Relaxed structures: amorphous SiO2/HfO2 with an oxide layer of 50% Nb and 50% Sr

Each slab has the added oxide between SiO2 below and HfO2 above. Learned potentials melted, quenched and relaxed it. DFT then relaxed only its middle, for up to 12 steps.

A slab (Hf24Nb4O110Si24Sr4), relaxed in r2SCAN:
166
Lattice="10.5 0 0 0 10.5 0 0 0 29" pbc="T T F"
O 7.251 0.693 5.025
O 4.544 0.043 5.109
O 0.292 7.362 5.056
O 9.718 9.804 5.141
O 3.735 7.748 5.25
O 1.915 9.595 5.181
O 5.562 2.706 5.499
O 0.119 4.393 5.473
Si 0.486 8.895 5.625
Si 3.477 9.357 5.631
Si 5.759 1.071 5.662
Si 8.717 0.44 5.757
O 9.642 1.796 5.755
O 4.323 5.068 5.755
Si 0.344 5.976 5.952
Si 3.5 6.407 6.212
Si 5.507 4.121 6.371
O 1.92 6.02 6.43
Si 10.071 3.192 6.468
O 6.832 5.11 6.502
O 9.479 6.137 6.882
O 8.721 3.647 7.232
O 8.28 10.356 7.228
O 5.866 0.78 7.258
O 0.529 8.757 7.259
O 3.595 9.379 7.259
Si 8.234 5.179 7.369
O 4.152 6.838 7.639
O 6.113 8.684 7.645
O 0.654 3.058 7.684
O 5.189 3.599 7.879
Si 6.819 10.139 7.912
Si 4.563 8.34 8.063
O 0.574 0.648 8.255
Si 0.458 9.596 8.632
O 7.805 5.577 8.858
Si 0.731 2.056 8.959
Sr 2.575 5.033 9.378
O 9.576 9.429 9.43
Si 5.452 3.808 9.512
O 6.865 10.29 9.521
O 2.194 2.295 9.573
O 4.344 8.407 9.63
O 1.651 9.24 9.642
O 4.9 5.23 9.889
O 10.16 2.302 10.12
O 4.544 2.664 10.229
O 6.875 3.288 10.183
O 1.436 6.733 10.307
Si 8.211 5.753 10.459
O 8.873 7.229 10.478
O 3.701 0.28 10.565
Si 3.299 1.819 10.698
O 9.495 4.744 10.656
Si 9.315 8.681 10.824
Si 1.578 8.158 10.883
Si 4.114 9.3 10.957
Si 6.817 10.169 11.141
Si 9.821 3.343 11.344
O 7.128 5.674 11.577
Si 6.98 2.691 11.705
O 0.208 8.668 11.714
O 5.576 9.238 11.66
O 8.208 9.504 11.685
O 6.612 1.115 11.757
O 2.845 4.694 11.751
O 2.943 8.509 11.771
O 8.557 2.707 12.137
O 2.722 2.098 12.162
Sr 4.878 6.044 12.226
O 0.526 3.436 12.395
Si 2.147 3.582 12.613
O 6.08 3.328 12.894
Sr 10.104 8.415 14.143
O 2.406 3.753 14.207
O 1.685 6.941 14.233
O 4.547 0.288 14.266
Si 6.379 3.908 14.412
O 5.647 5.335 14.482
O 7.991 4.051 14.572
O 4.462 7.585 14.814
Sr 8.788 1.824 15.049
O 9.328 6.402 14.958
Nb 2.691 7.827 15.366
O 1.609 9.352 15.456
O 0.752 1.452 15.594
O 5.948 2.884 15.608
O 9.406 10.144 15.565
O 10.45 3.9 15.68
Nb 1.706 3.029 15.803
Nb 4.893 0.608 15.915
O 6.808 0.36 16.036
Nb 9.001 5.062 16.011
Hf 5.936 6.76 15.982
O 7.333 8.042 15.977
O 3.464 2.068 16.261
O 7.083 5.192 16.723
O 4.161 9.527 16.828
Hf 0.537 10.364 16.901
Hf 8.008 9.583 17.046
O 2.393 7.086 17.157
O 9.922 8.495 17.325
O 2.045 3.896 17.419
O 8.355 2.739 17.47
Hf 6.524 3.381 17.642
O 9.613 5.828 17.757
O 5.243 6.959 17.856
O 1.861 1.131 18.023
O 5.302 1.667 18.035
O 9.44 0.414 18.054
Hf 0.55 7.244 18.227
Hf 3.427 2.682 18.265
O 4.706 4.223 18.526
Hf 3.736 8.24 18.463
O 1.647 9.029 18.685
O 6.751 9.681 18.664
Hf 9.12 1.967 19.339
O 7.133 4.429 19.303
Hf 5.681 0.428 19.649
O 9.825 3.773 19.598
Hf 8.901 5.454 19.742
Hf 5.567 5.808 19.655
O 3.962 9.765 19.694
Hf 2.036 0.245 19.796
O 10.494 6.872 20.046
O 3.558 1.736 20.081
O 7.247 1.673 20.113
O 7.238 6.8 20.146
O 3.892 6.973 20.053
O 0.348 1.335 20.207
O 1.994 0.381 21.812
O 5.49 0.378 21.814
O 8.989 0.381 21.81
O 1.992 5.631 21.815
O 5.492 5.629 21.813
O 8.989 5.631 21.816
O 1.992 2.908 22.008
O 5.491 2.905 22.008
O 8.991 2.907 22.007
O 1.99 8.156 22.006
O 5.491 8.153 22.008
O 8.99 8.156 22.007
Hf 0.241 1.793 22.294
Hf 3.74 1.79 22.299
Hf 7.24 1.79 22.298
Hf 0.24 7.041 22.299
Hf 3.74 7.04 22.296
Hf 7.24 7.04 22.299
Hf 1.992 4.376 23.399
Hf 5.492 4.375 23.396
Hf 8.991 4.376 23.398
Hf 1.992 9.626 23.395
Hf 5.491 9.624 23.397
Hf 8.991 9.626 23.394
O 0.24 0.419 23.764
O 3.74 0.417 23.77
O 7.241 0.417 23.77
O 0.241 3.228 23.823
O 3.741 3.226 23.825
O 7.242 3.226 23.824
O 0.241 5.67 23.771
O 3.742 5.667 23.769
O 7.238 5.667 23.771
O 0.241 8.479 23.822
O 3.74 8.476 23.821
O 7.241 8.476 23.823

A slab (Hf24Nb4O110Si24Sr4), relaxed in r2SCAN:
166
Lattice="10.5 0 0 0 10.5 0 0 0 29" pbc="T T F"
O 6.674 5.241 5.005
O 9.338 4.465 5.145
O 5.724 2.921 5.249
O 8.583 6.984 5.234
O 5.652 0.36 5.378
O 0.932 2.723 5.521
O 3.814 4.537 5.46
O 0.122 8.522 5.476
O 7.84 9.416 5.473
Si 8.158 5.497 5.634
O 5.369 8.294 5.625
O 1.144 0.239 5.719
Si 5.435 4.437 5.703
O 3.397 1.702 5.812
O 3.029 6.829 5.841
Si 9.041 8.372 5.89
Si 5.002 1.686 5.995
Si 6.322 9.556 6.039
Si 0.051 3.935 6.099
Si 1.845 1.586 6.222
O 1.177 5.092 6.321
Si 1.333 9.261 6.323
Si 2.759 5.348 6.422
O 2.973 9.179 6.366
Si 4.019 7.942 6.457
O 5.596 4.886 7.266
O 8.157 5.403 7.262
O 5.412 1.902 7.54
O 9.838 3.473 7.494
O 8.956 8.503 7.512
O 6.14 9.698 7.656
O 1.737 1.59 7.841
O 4.577 7.365 7.893
O 0.969 8.95 7.88
O 3.217 5.222 8.005
Si 8.679 4.283 8.312
Si 4.744 5.787 8.319
Si 9.995 9.21 8.525
O 9.903 0.354 8.574
O 7.448 3.324 8.77
Si 6.195 2.272 8.9
Si 0.662 1.3 9.039
Si 5.988 9.914 9.266
O 6.769 0.887 9.52
O 9.534 4.93 9.533
O 5.388 5.718 9.761
O 4.522 9.794 9.793
O 10.395 2.48 9.884
O 5.124 2.872 9.959
O 9.868 8.564 9.97
O 6.994 8.911 10.114
O 1.557 0.495 10.157
Si 10.361 3.997 10.593
Sr 2.947 8.43 10.915
O 1.421 4.283 10.984
Si 5.278 5.931 11.399
Si 5.018 3.008 11.569
Si 9.944 8.663 11.583
Si 6.907 8.484 11.669
Si 1.316 0.488 11.769
O 3.881 6.503 11.796
O 6.501 6.943 11.834
O 9.511 3.965 11.938
O 10.309 10.271 11.917
Sr 8.686 1.805 12.006
O 5.65 4.435 12.009
O 3.49 2.912 12.065
O 0.437 7.588 12.132
O 5.925 1.775 12.203
O 1.121 1.992 12.347
Si 1.967 3.463 12.321
O 8.441 8.669 12.289
O 5.883 9.517 12.455
O 2.394 10.204 12.604
Si 5.984 0.461 13.205
Sr 10.293 5.699 13.627
O 1.664 4.133 13.704
O 7.518 0.497 13.768
O 7.775 5.28 14.179
O 4.901 0.747 14.383
O 10.08 0.895 14.481
Nb 9.075 9.942 14.615
Sr 2.193 0.988 14.705
O 0.037 8.716 14.814
O 7.373 8.329 14.859
O 6.094 3.048 15.198
Nb 6.746 4.806 15.491
O 5.758 6.412 16.126
Nb 5.433 1.489 16.193
O 3.698 2.383 16.314
O 10.281 6.392 16.269
Hf 1.158 7.965 16.322
O 2.688 6.739 16.364
Nb 6.483 8.256 16.399
O 5.798 10.056 16.445
O 8.546 10.114 16.38
O 2.315 9.656 16.708
O 8.048 4.488 16.794
O 6.823 1.95 17.472
O 7.851 7.81 17.706
O 4.854 8.136 17.792
O 5.006 4.483 17.888
Hf 9.237 6.169 17.889
Hf 3.9 6.351 17.89
O 10.41 8.314 18.012
O 4.464 1.04 18.119
O 10.157 4.281 18.096
Hf 3.546 3.063 18.247
O 9.581 1.194 18.279
Hf 3.581 9.595 18.349
Hf 8.778 9.739 18.304
Hf 8.444 3.039 18.398
O 2.508 4.85 18.594
O 2.596 7.701 18.905
O 7.815 5.127 19.127
O 1.815 2.501 19.168
O 7.217 10.18 19.295
O 1.85 10.106 19.452
Hf 0.847 4.398 19.625
Hf 5.894 1.046 19.655
Hf 0.504 1.102 19.709
Hf 5.994 4.612 19.726
O 10.432 6.335 19.776
Hf 0.94 8.265 19.758
O 7.159 2.738 19.881
O 4.585 2.901 20.035
O 4.711 6.113 19.999
O 9.903 9.772 20.131
O 4.535 10.04 20.146
O 9.929 2.884 20.185
O 0.589 1.087 21.786
O 5.838 1.078 21.781
O 0.583 4.596 21.783
O 5.832 4.581 21.776
O 0.591 8.101 21.793
O 5.839 8.077 21.784
O 3.308 1.085 21.978
O 8.558 1.085 21.982
O 3.302 4.585 21.969
O 8.555 4.591 21.976
O 3.309 8.087 21.981
O 8.561 8.09 21.988
Hf 4.419 2.835 22.258
Hf 9.668 2.84 22.263
Hf 4.422 6.334 22.26
Hf 9.673 6.34 22.272
Hf 4.424 9.835 22.265
Hf 9.677 9.84 22.277
Hf 1.835 1.088 23.371
Hf 7.084 1.083 23.369
Hf 1.835 4.588 23.366
Hf 7.08 4.584 23.364
Hf 1.84 8.09 23.376
Hf 7.086 8.082 23.373
O 0.534 2.847 23.737
O 5.783 2.835 23.735
O 0.542 6.344 23.746
O 5.787 6.327 23.738
O 5.789 9.831 23.742
O 2.978 2.839 23.788
O 8.225 2.836 23.788
O 2.984 6.334 23.787
O 8.23 6.333 23.797
O 0.54 9.848 23.757
O 2.984 9.84 23.793
O 8.23 9.836 23.799

A slab (Hf24Nb4O110Si24Sr4), relaxed in r2SCAN:
166
Lattice="10.5 0 0 0 10.5 0 0 0 30" pbc="T T F"
O 4.896 7.964 5.448
O 9.456 5.36 5.452
O 6.75 5.894 5.473
O 4.37 0.25 5.748
O 0.571 7.324 5.748
O 1.628 4.806 5.834
O 2.514 9.02 5.849
O 4.18 5.397 5.906
Si 5.356 6.507 6.067
O 6.089 2.103 6.215
O 3.513 2.834 6.193
Si 0.357 5.767 6.187
Si 4.083 9.208 6.172
O 0.042 10.028 6.202
Si 8.049 5.33 6.279
Si 1.043 8.726 6.409
Si 3.06 4.377 6.507
Si 4.574 1.642 6.566
O 7.927 3.803 6.787
O 8.487 1.21 6.984
Si 7.349 2.369 7.195
Si 9.803 0.37 7.406
O 8.207 6.273 7.599
O 5.62 6.753 7.649
O 0.142 5.611 7.808
O 4.476 9.098 7.753
O 1.114 8.47 8.001
O 0.369 1.413 8.111
O 2.906 4.525 8.13
O 4.504 1.344 8.171
O 9.441 9.755 8.535
Si 4.758 7.742 8.587
O 6.78 2.412 8.731
Si 9.351 6.058 8.713
O 3.315 7.041 8.753
Si 0.017 8.71 9.159
Si 5.516 1.583 9.413
Si 3.041 5.576 9.37
O 9.705 7.388 9.552
Si 0.434 1.832 9.681
O 8.831 5.03 9.848
O 5.571 8.032 9.924
O 5.798 0.116 10.031
O 0.267 3.407 10.008
O 1.647 5.74 10.154
O 0.832 9.303 10.394
O 9.673 1.132 10.46
O 1.772 1.415 10.514
O 4.156 5.319 10.55
O 4.915 2.397 10.679
O 3.497 9.267 10.829
Si 5.143 9.337 10.78
Si 9.738 4.271 10.941
Si 2.013 9.033 11.46
Si 1.431 6.006 11.736
Si 9.346 1.654 11.947
O 8.882 3.222 11.864
O 10.481 5.313 11.952
Si 1.804 1.259 12.144
O 1.672 7.575 12.064
Si 4.157 5.368 12.213
O 5.758 9.227 12.235
Si 4.681 2.455 12.289
O 8.25 0.699 12.614
O 2.561 5.242 12.612
O 1.852 10.2 12.573
O 3.133 2.018 12.659
O 4.874 4.003 12.726
O 0.326 1.764 12.762
O 4.78 6.697 12.897
O 5.692 1.503 13.135
Si 7.07 0.806 13.771
Nb 5.305 8.345 13.908
O 6.699 9.872 14.491
O 3.857 9.059 14.561
O 9.77 5.222 14.79
O 7.66 1.815 14.858
Sr 9.772 2.848 15.191
O 1.272 7.492 15.256
O 5.978 7.426 15.454
Nb 0.745 5.79 15.636
O 1.75 4.103 15.686
O 5.532 4.438 15.874
Sr 5.687 2.113 16.296
Nb 5.582 5.96 16.765
Sr 2.626 8.709 16.766
Sr 7.739 8.848 16.772
O 3.501 1.744 17.24
O 0.434 1.974 17.244
O 3.809 6.535 17.192
Hf 2.069 3.072 17.369
O 0.23 5.886 17.392
O 7.312 6.384 17.374
O 7.158 0.608 17.478
O 2.297 4.63 18.822
O 5.466 4.979 18.831
O 5.167 10.091 18.938
O 1.96 10.176 18.883
O 5.625 2.184 18.968
O 8.845 2.25 19.009
O 1.929 7.412 19.015
O 8.973 7.617 18.98
O 9.088 10.253 18.976
O 5.485 7.444 19.072
Hf 0.173 1.13 19.231
Nb 7.313 1.109 19.239
O 8.934 5.069 19.247
Hf 3.793 1.058 19.301
O 1.988 2.145 19.269
Hf 3.693 6.337 19.308
Hf 0.098 6.38 19.336
Hf 7.287 6.391 19.429
Hf 5.508 3.709 20.508
Hf 5.403 8.92 20.535
Hf 1.943 8.961 20.533
Hf 2.023 3.666 20.632
Hf 8.932 3.655 20.609
Hf 9.014 8.996 20.558
O 0.158 2.598 20.719
O 3.842 2.568 20.762
O 7.2 2.59 20.816
O 3.676 7.827 20.765
O 0.198 7.866 20.814
O 7.252 7.907 20.819
O 7.198 10.425 20.831
O 0.403 5.132 20.956
O 3.732 5.108 20.983
O 7.105 5.121 21.036
O 0.253 10.406 20.98
O 3.657 10.367 21.019
O 1.97 4.008 22.672
O 5.477 4.008 22.674
O 8.971 4.005 22.675
O 1.97 9.257 22.671
O 5.48 9.257 22.673
O 8.971 9.256 22.676
O 1.97 1.281 22.864
O 5.473 1.282 22.866
O 8.97 1.28 22.872
O 1.972 6.532 22.863
O 5.474 6.532 22.867
O 8.973 6.531 22.869
Hf 0.22 0.166 23.158
Hf 3.722 0.168 23.155
Hf 7.221 0.165 23.16
Hf 0.221 5.417 23.157
Hf 3.723 5.418 23.155
Hf 7.223 5.415 23.159
Hf 1.971 2.752 24.253
Hf 5.472 2.752 24.256
Hf 8.971 2.751 24.258
Hf 1.974 8.002 24.254
Hf 5.476 8.002 24.256
Hf 8.974 8.001 24.258
O 0.22 4.044 24.63
O 3.721 4.044 24.625
O 7.221 4.042 24.632
O 0.222 9.294 24.631
O 3.723 9.294 24.624
O 7.222 9.292 24.634
O 0.222 1.603 24.683
O 3.72 1.604 24.679
O 7.219 1.601 24.686
O 0.225 6.853 24.681
O 3.723 6.854 24.681
O 7.223 6.851 24.685

A slab (Hf24Nb4O110Si24Sr4), relaxed in r2SCAN:
166
Lattice="10.5 0 0 0 10.5 0 0 0 29" pbc="T T F"
O 3.771 7.743 5.016
O 9.585 5.311 5.119
O 9.465 2.635 5.242
O 9.933 0.17 5.294
O 1.26 6.575 5.293
O 5.697 9.625 5.296
O 1.648 9.165 5.394
O 7.476 1.032 5.657
Si 2.315 7.725 5.712
O 9.752 8.157 5.672
O 6.062 6.858 5.787
Si 5.131 8.196 5.803
Si 10.224 6.617 5.857
Si 9.016 1.282 6.01
O 4.958 1.707 5.993
Si 9.757 3.975 6.048
Si 0.182 9.459 6.01
Si 6.038 0.501 6.119
O 5.662 4.224 6.361
O 0.708 3.971 6.765
Si 4.71 3.021 6.931
O 3.136 3.356 6.959
Si 5.891 5.716 6.961
O 8.655 4.036 7.236
O 2.402 7.455 7.322
O 9.818 6.382 7.429
O 4.741 8.423 7.374
O 9.345 1.273 7.631
O 0.458 9.829 7.586
O 6.136 0.165 7.679
Si 1.774 3.389 7.83
O 4.539 5.926 7.853
O 7.151 5.95 7.95
Si 8.667 5.42 8.07
Si 3.788 7.325 8.129
O 1.317 1.88 8.261
Si 0.189 0.711 8.419
O 5.104 2.772 8.475
O 1.977 4.439 9.044
Si 5.974 10.43 9.248
O 9.027 5.697 9.642
O 3.235 6.892 9.607
O 4.379 10.377 9.636
O 6.618 9.043 9.85
O 6.733 1.254 9.851
O 10.459 0.426 9.993
Si 5.805 2.631 9.952
Si 2.246 5.671 10.073
O 10.044 8.401 10.236
O 6.802 3.837 10.283
O 2.077 9.356 10.389
O 0.855 6.252 10.541
Si 9.87 6.801 10.525
Si 0.523 9.588 10.824
Si 3.566 9.738 10.926
O 4.8 2.399 11.201
O 4.497 8.412 11.324
O 2.879 5.094 11.429
Si 6.084 8.834 11.409
Sr 8.56 2.548 11.456
Sr 5.502 5.308 11.715
O 9.227 6.704 11.988
O 6.193 10.265 12.051
O 3.536 0.194 12.208
O 6.827 7.581 12.155
O 0.508 9.857 12.4
Nb 5.085 1.233 12.907
O 6.754 2.265 13.013
Si 2.537 4.567 12.965
Si 8.287 7.591 12.965
O 1.394 3.424 13.07
O 4.079 4.271 13.306
O 8.669 9.092 13.267
O 9.35 1.451 13.489
O 8.949 4.067 13.723
O 6.441 4.903 13.926
O 2.117 5.748 14.03
Nb 10.198 9.979 14.204
O 8.299 6.693 14.312
O 4.22 1.932 14.373
O 6.108 0.245 14.5
Hf 0.021 2.899 14.505
Si 7.93 5.085 14.482
Hf 7.605 1.479 14.682
Hf 4.928 3.977 15.106
O 0.254 8.582 15.107
O 0.583 0.982 15.364
O 0.434 4.544 15.646
Si 1.949 5.123 15.558
O 8.739 10.388 15.647
O 3.015 3.948 15.768
O 6.364 2.685 15.925
O 9.065 2.516 16.028
O 8.031 4.977 16.096
O 5.149 5.562 16.315
Sr 4.813 0.672 16.411
Sr 9.696 6.749 16.618
O 2.063 6.252 16.706
Hf 9.806 0.859 17.092
Hf 7.737 3.525 17.449
O 7.874 1.468 17.966
O 0.646 2.182 18.103
O 3.756 2.156 18.079
Hf 5.507 6.059 18.127
O 7.278 7.09 18.055
O 0.621 10.189 18.14
O 3.992 7.567 18.248
O 3.822 10.081 18.31
O 0.676 7.526 18.412
O 6.112 4.128 18.572
O 9.158 4.154 18.645
Nb 2.224 6.321 18.637
Hf 2.239 0.896 18.761
O 3.818 5.13 19.062
O 1.239 4.957 19.312
O 8.805 9.748 19.362
Hf 4.329 3.237 19.59
Hf 0.114 3.315 19.646
O 6.093 9.74 19.64
Hf 7.498 8.135 19.718
Nb 4.058 8.832 19.696
Hf 7.487 0.827 19.804
Hf 0.293 8.883 19.75
O 2.256 9.895 20.15
O 5.821 1.962 20.221
O 2.315 2.296 20.212
O 5.633 7.308 20.207
O 2.48 7.444 20.232
O 9.237 1.872 20.287
O 9.314 7.446 20.289
O 0.515 3.366 21.873
O 4.021 3.365 21.867
O 7.519 3.366 21.87
O 0.52 8.617 21.884
O 4.022 8.617 21.884
O 7.523 8.62 21.885
O 0.519 0.839 22.071
O 4.02 0.837 22.07
O 7.52 0.838 22.078
O 0.521 6.091 22.071
O 4.021 6.091 22.067
O 7.52 6.093 22.072
Hf 2.27 1.955 22.354
Hf 5.769 1.954 22.355
Hf 9.269 1.956 22.359
Hf 2.271 7.208 22.364
Hf 5.77 7.208 22.364
Hf 9.271 7.209 22.366
Hf 0.519 4.619 23.457
Hf 4.02 4.618 23.452
Hf 7.518 4.618 23.456
Hf 0.52 9.873 23.466
Hf 4.019 9.872 23.467
Hf 7.52 9.87 23.47
O 2.271 3.326 23.823
O 5.769 3.324 23.824
O 9.266 3.326 23.831
O 2.27 8.579 23.837
O 5.771 8.576 23.839
O 9.273 8.578 23.841
O 2.27 0.522 23.888
O 5.766 0.519 23.891
O 9.271 0.521 23.892
O 2.272 5.766 23.885
O 5.768 5.765 23.885
O 9.27 5.766 23.885

A slab (Hf24Nb4O110Si24Sr4), relaxed in r2SCAN:
166
Lattice="10.5 0 0 0 10.5 0 0 0 30" pbc="T T F"
O 0.125 0.099 5.457
O 0.422 7.996 5.514
O 2.744 9.601 5.663
O 8.546 9.056 5.76
O 8.246 1.367 5.881
Si 1.164 9.407 5.922
O 8.871 6.288 6.024
O 7.656 3.997 6.065
Si 9.131 0.048 6.163
Si 9.46 7.758 6.244
O 4.395 0.877 6.613
O 6.388 6.367 6.6
O 4.925 8.612 6.678
Si 7.702 5.45 6.8
Si 3.871 9.848 6.848
Si 7.792 2.586 6.87
O 3.899 6.18 7.321
O 3.931 3.467 7.425
Si 5.206 7.167 7.361
O 6.352 2.299 7.524
O 1.158 9.436 7.534
Si 4.771 2.083 7.656
O 9.299 10.493 7.793
O 9.624 7.905 7.88
O 8.867 2.793 8.082
Si 3.706 4.853 8.256
Si 10.282 9.322 8.34
O 7.91 5.144 8.405
O 3.472 9.816 8.436
O 5.641 7.363 8.926
O 2.251 5.004 8.955
O 4.45 1.598 9.169
Si 8.786 3.986 9.193
O 10.21 4.713 9.272
O 4.751 5.008 9.523
Si 3.563 0.353 9.659
O 10.204 9.411 9.915
Si 1.093 4.85 10.039
O 2.196 1.045 10.171
Si 5.215 6.412 10.202
O 8.343 3.458 10.625
O 1.222 3.479 10.905
O 1.098 6.222 10.911
O 4.022 7.311 10.868
O 4.281 10.071 10.898
O 9.159 7.358 11.014
Si 9.255 9.116 11.242
Si 1.981 2.13 11.378
O 6.155 6.034 11.505
O 7.589 9.118 11.639
O 9.212 0.259 11.692
Si 4.059 8.672 11.72
Si 0.006 7.015 11.811
Si 8.095 3.318 12.23
O 3.189 2.526 12.303
O 0.094 8.65 12.294
O 1.008 1.264 12.412
O 2.674 8.834 12.51
O 6.725 2.677 12.559
Si 9.928 1.065 12.831
O 8.201 4.867 12.808
O 5.279 8.634 12.779
Si 6.926 5.857 12.926
O 9.353 2.562 13.013
Si 6.892 8.741 13.024
Sr 5.026 1.349 13.108
O 0.077 6.213 13.2
O 7.528 7.293 13.456
Nb 1.435 9.634 13.728
O 10.238 0.15 14.167
O 6.98 9.677 14.334
O 2.522 0.312 14.438
O 6.303 5.433 14.411
Sr 1.934 2.955 14.51
Si 0.663 6.43 14.693
O 1.111 8.06 14.832
O 1.8 5.372 15.001
O 4.269 3 15.165
O 5.067 0.671 15.399
Nb 7.903 5.684 15.647
O 9.78 6.373 15.616
Nb 6.124 9.841 16.146
Sr 4.015 5.309 16.252
O 4.694 8.509 16.317
O 7.915 4.167 16.578
Sr 10.014 8.835 16.674
Nb 4.403 2.039 16.762
O 7.334 6.885 16.848
O 7.863 9.96 16.867
O 2.661 3.086 17.019
O 2.411 9.99 17.031
O 2.545 7.21 17.095
Si 3.296 8.641 17.152
O 5.657 3.095 17.504
O 5.717 0.457 17.696
O 0.857 1.615 18.72
Hf 7.392 3.618 18.74
O 6.149 5.315 18.749
O 3.515 1.563 18.765
O 8.32 1.704 18.78
O 0.942 5.112 18.754
O 3.45 5.146 18.786
O 8.68 5.231 18.828
O 0.963 8.636 18.826
O 6.235 8.578 18.818
O 8.779 8.592 18.811
O 3.575 8.704 18.797
Hf 7.431 10.291 18.93
Hf 2.077 3.384 18.985
Hf 2.068 6.784 19.123
Hf 7.366 6.912 19.145
Hf 2.035 10.464 19.107
O 5.892 3.253 20.189
Hf 9.872 1.679 20.258
Hf 4.784 5.131 20.279
Hf 10.005 5.1 20.33
O 5.898 0.033 20.376
Hf 4.702 1.645 20.393
Hf 10.05 8.636 20.378
Hf 4.859 8.665 20.354
O 0.584 3.342 20.507
O 0.612 6.855 20.582
O 5.885 6.897 20.639
O 0.57 10.443 20.56
O 3.335 3.378 20.722
O 8.553 3.442 20.693
O 3.358 6.918 20.725
O 8.567 10.379 20.716
O 8.586 6.924 20.804
O 3.32 10.389 20.765
O 4.457 1.65 22.422
O 9.709 1.651 22.433
O 4.457 5.157 22.427
O 9.709 5.154 22.434
O 4.457 8.65 22.424
O 9.71 8.648 22.433
O 1.93 1.65 22.619
O 7.182 1.651 22.623
O 1.928 5.154 22.614
O 7.183 5.152 22.624
O 1.927 8.648 22.62
O 7.181 8.652 22.626
Hf 3.046 3.403 22.901
Hf 8.299 3.401 22.914
Hf 3.048 6.901 22.906
Hf 8.299 6.903 22.917
Hf 3.045 10.399 22.903
Hf 8.297 10.402 22.916
Hf 0.465 1.65 24.014
Hf 5.707 1.65 24.008
Hf 0.465 5.151 24.015
Hf 5.711 5.152 24.011
Hf 0.463 8.649 24.018
Hf 5.707 8.651 24.012
O 1.612 3.403 24.431
O 4.415 3.402 24.375
O 6.856 3.401 24.435
O 9.669 3.401 24.388
O 1.611 6.896 24.438
O 4.413 6.91 24.385
O 6.855 6.9 24.439
O 9.667 6.907 24.394
O 1.613 10.398 24.436
O 4.414 10.403 24.376
O 6.856 10.402 24.439
O 9.67 10.403 24.387
